Relaxed structures from a DFT study of CHNH adsorbed on N-terminated ε-TaN(10-11)

They can include metastable forms and reference structures, such as a clean host or a free molecule. Learned potentials proposed many of the starting structures, and made any amorphous part.

A slab (CH2N49Ta48), relaxed in rev-vdW-DF2 with the first 56 atoms held:
100
Lattice="10.7408 0 0 0 10.4199 0 0 0 25" pbc="T T F"
N 3.712 1.023 6
N 9.083 3.628 6
N 3.712 6.233 6
N 9.083 8.838 6
Ta 5.541 0 6.553
Ta 0.17 2.605 6.553
Ta 5.541 5.21 6.553
Ta 0.17 7.815 6.553
Ta 2.224 0 6.961
N 7.594 0.559 6.961
Ta 7.594 2.605 6.961
N 2.224 3.164 6.961
Ta 2.224 5.21 6.961
N 7.594 5.769 6.961
Ta 7.594 7.815 6.961
N 2.224 8.374 6.961
Ta 9.648 0 7.369
Ta 4.277 2.605 7.369
Ta 9.648 5.21 7.369
Ta 4.277 7.815 7.369
N 0.735 1.023 7.922
N 6.106 3.628 7.922
N 0.735 6.233 7.922
N 6.106 8.838 7.922
N 5.292 1.023 8.447
N 10.662 3.628 8.447
N 5.292 6.233 8.447
N 10.662 8.838 8.447
Ta 7.12 0 9
Ta 1.75 2.605 9
Ta 7.12 5.21 9
Ta 1.75 7.815 9
Ta 3.803 0 9.408
N 9.174 0.559 9.408
Ta 9.174 2.605 9.408
N 3.803 3.164 9.408
Ta 3.803 5.21 9.408
N 9.174 5.769 9.408
Ta 9.174 7.815 9.408
N 3.803 8.374 9.408
Ta 0.486 0 9.816
Ta 5.857 2.605 9.816
Ta 0.486 5.21 9.816
Ta 5.857 7.815 9.816
N 2.315 1.023 10.369
N 7.685 3.628 10.369
N 2.315 6.233 10.369
N 7.685 8.838 10.369
N 6.872 1.023 10.894
N 1.501 3.628 10.894
N 6.872 6.233 10.894
N 1.501 8.838 10.894
Ta 8.7 0 11.447
Ta 3.33 2.605 11.447
Ta 8.7 5.21 11.447
Ta 3.33 7.815 11.447
Ta 0.013 7.816 11.843
N 0.013 0.562 11.861
Ta 0.019 2.602 11.859
N 5.378 3.155 11.865
Ta 5.383 5.198 11.861
N 0.013 5.772 11.857
N 5.382 8.356 11.859
Ta 5.398 10.396 11.852
Ta 2.069 0.002 12.275
Ta 7.431 2.598 12.269
Ta 2.063 5.224 12.263
Ta 7.436 7.807 12.259
N 3.922 1.012 12.813
N 9.273 3.63 12.8
N 3.883 6.245 12.798
N 9.269 8.842 12.794
N 8.424 1.002 13.334
N 3.045 3.611 13.307
N 8.415 6.214 13.323
N 3.05 8.822 13.325
Ta 10.351 0.046 13.939
Ta 10.346 5.243 13.945
Ta 4.969 7.793 13.934
Ta 4.952 2.579 13.958
Ta 6.893 10.371 14.247
N 1.659 0.604 14.35
N 6.989 3.19 14.32
Ta 6.873 5.207 14.261
N 1.59 5.868 14.256
Ta 1.475 7.849 14.255
N 6.997 8.358 14.318
Ta 1.535 2.632 14.39
Ta 9.103 2.649 14.602
Ta 3.678 5.16 14.636
Ta 9.091 7.852 14.591
Ta 3.744 10.393 14.61
N 5.42 0.889 15.142
N 10.689 3.623 15.189
N 5.361 6.129 15.157
N 10.723 8.813 15.165
C 3.755 2.993 15.759
N 2.638 3.847 15.924
H 4.181 2.586 16.688
H 2.204 3.939 16.845

A slab (CH2N49Ta48), relaxed in rev-vdW-DF2 with the first 56 atoms held:
100
Lattice="10.7408 0 0 0 10.4199 0 0 0 25" pbc="T T F"
N 3.712 1.023 6
N 9.083 3.628 6
N 3.712 6.233 6
N 9.083 8.838 6
Ta 5.541 0 6.553
Ta 0.17 2.605 6.553
Ta 5.541 5.21 6.553
Ta 0.17 7.815 6.553
Ta 2.224 0 6.961
N 7.594 0.559 6.961
Ta 7.594 2.605 6.961
N 2.224 3.164 6.961
Ta 2.224 5.21 6.961
N 7.594 5.769 6.961
Ta 7.594 7.815 6.961
N 2.224 8.374 6.961
Ta 9.648 0 7.369
Ta 4.277 2.605 7.369
Ta 9.648 5.21 7.369
Ta 4.277 7.815 7.369
N 0.735 1.023 7.922
N 6.106 3.628 7.922
N 0.735 6.233 7.922
N 6.106 8.838 7.922
N 5.292 1.023 8.447
N 10.662 3.628 8.447
N 5.292 6.233 8.447
N 10.662 8.838 8.447
Ta 7.12 0 9
Ta 1.75 2.605 9
Ta 7.12 5.21 9
Ta 1.75 7.815 9
Ta 3.803 0 9.408
N 9.174 0.559 9.408
Ta 9.174 2.605 9.408
N 3.803 3.164 9.408
Ta 3.803 5.21 9.408
N 9.174 5.769 9.408
Ta 9.174 7.815 9.408
N 3.803 8.374 9.408
Ta 0.486 0 9.816
Ta 5.857 2.605 9.816
Ta 0.486 5.21 9.816
Ta 5.857 7.815 9.816
N 2.315 1.023 10.369
N 7.685 3.628 10.369
N 2.315 6.233 10.369
N 7.685 8.838 10.369
N 6.872 1.023 10.894
N 1.501 3.628 10.894
N 6.872 6.233 10.894
N 1.501 8.838 10.894
Ta 8.7 0 11.447
Ta 3.33 2.605 11.447
Ta 8.7 5.21 11.447
Ta 3.33 7.815 11.447
Ta 0.013 2.606 11.843
N 0.013 0.562 11.857
N 5.382 3.146 11.859
Ta 5.397 5.186 11.852
N 0.013 5.772 11.861
Ta 0.019 7.812 11.859
N 5.378 8.365 11.865
Ta 5.383 10.408 11.861
Ta 2.063 0.014 12.263
Ta 7.436 2.597 12.259
Ta 2.069 5.211 12.274
Ta 7.431 7.807 12.269
N 3.883 1.035 12.798
N 9.269 3.632 12.794
N 3.922 6.222 12.813
N 9.274 8.84 12.8
N 8.415 1.004 13.323
N 3.05 3.612 13.325
N 8.424 6.212 13.334
N 3.045 8.821 13.307
Ta 10.346 0.033 13.946
Ta 4.969 2.583 13.934
Ta 10.351 5.256 13.939
Ta 4.952 7.789 13.957
Ta 6.893 5.161 14.247
N 1.59 0.658 14.256
Ta 1.474 2.639 14.255
N 6.997 3.148 14.317
N 6.989 8.4 14.32
Ta 6.874 10.417 14.261
N 1.659 5.813 14.35
Ta 1.535 7.842 14.39
Ta 9.092 2.642 14.591
Ta 3.744 5.183 14.61
Ta 9.103 7.859 14.602
Ta 3.679 10.369 14.635
N 5.419 6.099 15.142
N 5.361 0.92 15.157
N 10.723 3.604 15.165
N 10.69 8.834 15.19
C 3.753 8.202 15.758
N 2.638 9.057 15.925
H 4.178 7.794 16.686
H 2.202 9.147 16.845

A slab (CH2N49Ta48), relaxed in rev-vdW-DF2 with the first 56 atoms held:
100
Lattice="10.7408 0 0 0 10.4199 0 0 0 25" pbc="T T F"
N 3.712 1.023 6
N 9.083 3.628 6
N 3.712 6.233 6
N 9.083 8.838 6
Ta 5.541 0 6.553
Ta 0.17 2.605 6.553
Ta 5.541 5.21 6.553
Ta 0.17 7.815 6.553
Ta 2.224 0 6.961
N 7.594 0.559 6.961
Ta 7.594 2.605 6.961
N 2.224 3.164 6.961
Ta 2.224 5.21 6.961
N 7.594 5.769 6.961
Ta 7.594 7.815 6.961
N 2.224 8.374 6.961
Ta 9.648 0 7.369
Ta 4.277 2.605 7.369
Ta 9.648 5.21 7.369
Ta 4.277 7.815 7.369
N 0.735 1.023 7.922
N 6.106 3.628 7.922
N 0.735 6.233 7.922
N 6.106 8.838 7.922
N 5.292 1.023 8.447
N 10.662 3.628 8.447
N 5.292 6.233 8.447
N 10.662 8.838 8.447
Ta 7.12 0 9
Ta 1.75 2.605 9
Ta 7.12 5.21 9
Ta 1.75 7.815 9
Ta 3.803 0 9.408
N 9.174 0.559 9.408
Ta 9.174 2.605 9.408
N 3.803 3.164 9.408
Ta 3.803 5.21 9.408
N 9.174 5.769 9.408
Ta 9.174 7.815 9.408
N 3.803 8.374 9.408
Ta 0.486 0 9.816
Ta 5.857 2.605 9.816
Ta 0.486 5.21 9.816
Ta 5.857 7.815 9.816
N 2.315 1.023 10.369
N 7.685 3.628 10.369
N 2.315 6.233 10.369
N 7.685 8.838 10.369
N 6.872 1.023 10.894
N 1.501 3.628 10.894
N 6.872 6.233 10.894
N 1.501 8.838 10.894
Ta 8.7 0 11.447
Ta 3.33 2.605 11.447
Ta 8.7 5.21 11.447
Ta 3.33 7.815 11.447
N 0.011 0.557 11.848
Ta 5.385 5.205 11.843
Ta 0.024 7.79 11.848
Ta 5.376 10.418 11.844
Ta 0.014 2.595 11.861
N 5.383 3.164 11.858
N 0.009 5.75 11.858
N 5.382 8.38 11.859
Ta 7.435 2.608 12.276
Ta 2.064 5.209 12.261
Ta 7.437 7.823 12.27
Ta 2.057 10.415 12.272
N 3.902 1.024 12.796
N 9.251 3.625 12.798
N 3.903 6.238 12.793
N 9.287 8.823 12.802
N 8.451 0.988 13.34
N 3.043 3.619 13.321
N 8.412 6.211 13.314
N 3.044 8.812 13.341
Ta 4.97 2.634 13.939
Ta 10.325 5.19 13.933
Ta 4.985 7.855 13.936
Ta 10.365 10.373 13.926
N 1.627 0.595 14.333
Ta 1.503 2.624 14.252
N 6.949 3.238 14.289
Ta 6.857 5.23 14.26
N 1.624 5.778 14.316
Ta 1.497 7.783 14.256
N 7.029 8.407 14.343
Ta 6.915 0.043 14.425
Ta 3.731 0.047 14.603
Ta 3.722 5.256 14.594
Ta 9.081 7.79 14.607
Ta 9.01 2.58 14.656
N 0.006 3.557 15.141
N 5.334 1.015 15.192
N 5.359 6.197 15.166
N 10.735 8.719 15.163
N 9.731 0.899 15.74
C 8.336 0.667 15.951
H 10.326 1.011 16.564
H 8.03 0.698 17.009

A slab (CH2N49Ta48), relaxed in rev-vdW-DF2 with the first 56 atoms held:
100
Lattice="10.7408 0 0 0 10.4199 0 0 0 25" pbc="T T F"
N 3.712 1.023 6
N 9.083 3.628 6
N 3.712 6.233 6
N 9.083 8.838 6
Ta 5.541 0 6.553
Ta 0.17 2.605 6.553
Ta 5.541 5.21 6.553
Ta 0.17 7.815 6.553
Ta 2.224 0 6.961
N 7.594 0.559 6.961
Ta 7.594 2.605 6.961
N 2.224 3.164 6.961
Ta 2.224 5.21 6.961
N 7.594 5.769 6.961
Ta 7.594 7.815 6.961
N 2.224 8.374 6.961
Ta 9.648 0 7.369
Ta 4.277 2.605 7.369
Ta 9.648 5.21 7.369
Ta 4.277 7.815 7.369
N 0.735 1.023 7.922
N 6.106 3.628 7.922
N 0.735 6.233 7.922
N 6.106 8.838 7.922
N 5.292 1.023 8.447
N 10.662 3.628 8.447
N 5.292 6.233 8.447
N 10.662 8.838 8.447
Ta 7.12 0 9
Ta 1.75 2.605 9
Ta 7.12 5.21 9
Ta 1.75 7.815 9
Ta 3.803 0 9.408
N 9.174 0.559 9.408
Ta 9.174 2.605 9.408
N 3.803 3.164 9.408
Ta 3.803 5.21 9.408
N 9.174 5.769 9.408
Ta 9.174 7.815 9.408
N 3.803 8.374 9.408
Ta 0.486 0 9.816
Ta 5.857 2.605 9.816
Ta 0.486 5.21 9.816
Ta 5.857 7.815 9.816
N 2.315 1.023 10.369
N 7.685 3.628 10.369
N 2.315 6.233 10.369
N 7.685 8.838 10.369
N 6.872 1.023 10.894
N 1.501 3.628 10.894
N 6.872 6.233 10.894
N 1.501 8.838 10.894
Ta 8.7 0 11.447
Ta 3.33 2.605 11.447
Ta 8.7 5.21 11.447
Ta 3.33 7.815 11.447
Ta 0.008 2.599 11.838
Ta 0.018 7.808 11.848
Ta 5.392 10.398 11.848
N 0.009 0.56 11.855
N 5.376 3.154 11.864
Ta 5.391 5.197 11.86
N 0.014 5.766 11.86
N 5.381 8.359 11.856
Ta 7.427 2.6 12.276
Ta 2.064 5.218 12.268
Ta 7.438 7.813 12.259
Ta 2.062 10.415 12.268
N 3.91 1.01 12.808
N 9.277 3.626 12.798
N 3.896 6.234 12.793
N 9.273 8.84 12.791
N 8.411 1.001 13.336
N 3.068 3.629 13.337
N 8.422 6.222 13.318
N 3.049 8.822 13.326
Ta 10.338 0.034 13.931
Ta 4.953 2.574 13.943
Ta 10.352 5.226 13.942
Ta 4.964 7.804 13.935
Ta 6.888 5.226 14.249
N 1.63 0.565 14.322
N 6.993 3.206 14.324
N 1.604 5.833 14.308
Ta 1.486 7.839 14.265
N 7.001 8.377 14.315
Ta 6.879 10.386 14.256
Ta 1.55 2.595 14.367
Ta 9.114 2.648 14.607
Ta 3.641 5.24 14.641
Ta 9.091 7.852 14.593
Ta 3.724 10.41 14.606
N 5.388 6.167 15.135
N 5.4 0.918 15.155
N 10.727 3.599 15.181
N 10.73 8.802 15.165
C 3.156 2.812 15.801
N 4.348 3.587 15.757
H 4.98 3.555 16.56
H 3.021 2.295 16.77
